Relaxed crystal structures

MgCoNi (Cmcm), relaxed in r2SCAN:
{"group": "Cmcm", "cell": {"a": 4.963, "b": 8.193, "c": 7.732}, "sites": [["Mg", "8f", 0, 0.3336, 0.0625], ["Co", "4a", 0, 0, 0], ["Co", "4c", 0, 0.834, 0.25], ["Ni", "8g", 0.2543, 0.0889, 0.25]]}

MgV2Ni3Sb3 (Imm2), relaxed in r2SCAN:
{"group": "Imm2", "cell": {"a": 4.179, "b": 12.613, "c": 5.92}, "sites": [["Mg", "2a", 0, 0, 0], ["V", "4d", 0, 0.3348, -0.0019], ["Ni", "2b", 0, 0.5, 0.7554], ["Ni", "4d", 0, 0.1683, 0.7432], ["Sb", "2a", 0, 0, 0.5018], ["Sb", "4d", 0, 0.3322, 0.4974]]}

MgMnNi6 (Fm-3m), relaxed in r2SCAN:
{"group": "Fm-3m", "cell": {"a": 7.137}, "sites": [["Mg", "4a", 0, 0, 0], ["Mn", "4b", 0.5, 0.5, 0.5], ["Ni", "24d", 0, 0.25, 0.25]]}

MgFeNi6C (F-43m), relaxed in r2SCAN:
{"group": "F-43m", "cell": {"a": 7.283}, "sites": [["Mg", "4a", 0, 0, 0], ["Fe", "4b", 0.5, 0.5, 0.5], ["C", "4c", 0.25, 0.25, 0.25], ["Ni", "24g", 0.5069, 0.25, 0.25]]}

MgCoNi6H2 (Fm-3m), relaxed in r2SCAN:
{"group": "Fm-3m", "cell": {"a": 7.196}, "sites": [["Mg", "4a", 0, 0, 0], ["Co", "4b", 0.5, 0.5, 0.5], ["Ni", "24d", 0, 0.25, 0.25], ["H", "8c", 0.25, 0.25, 0.25]]}

MgCoNi5Ge (Immm), relaxed in r2SCAN:
{"group": "Immm", "cell": {"a": 5.108, "b": 5.093, "c": 7.024}, "sites": [["Mg", "2a", 0, 0, 0], ["Ge", "2c", 0.5, 0.5, 0], ["Co", "2b", 0, 0.5, 0.5], ["Ni", "2d", 0.5, 0, 0.5], ["Ni", "8k", 0.25, 0.25, 0.25]]}

MgFeNi6H2 (Fm-3m), relaxed in r2SCAN:
{"group": "Fm-3m", "cell": {"a": 7.215}, "sites": [["Mg", "4a", 0, 0, 0], ["Fe", "4b", 0.5, 0.5, 0.5], ["Ni", "24d", 0, 0.25, 0.25], ["H", "8c", 0.25, 0.25, 0.25]]}
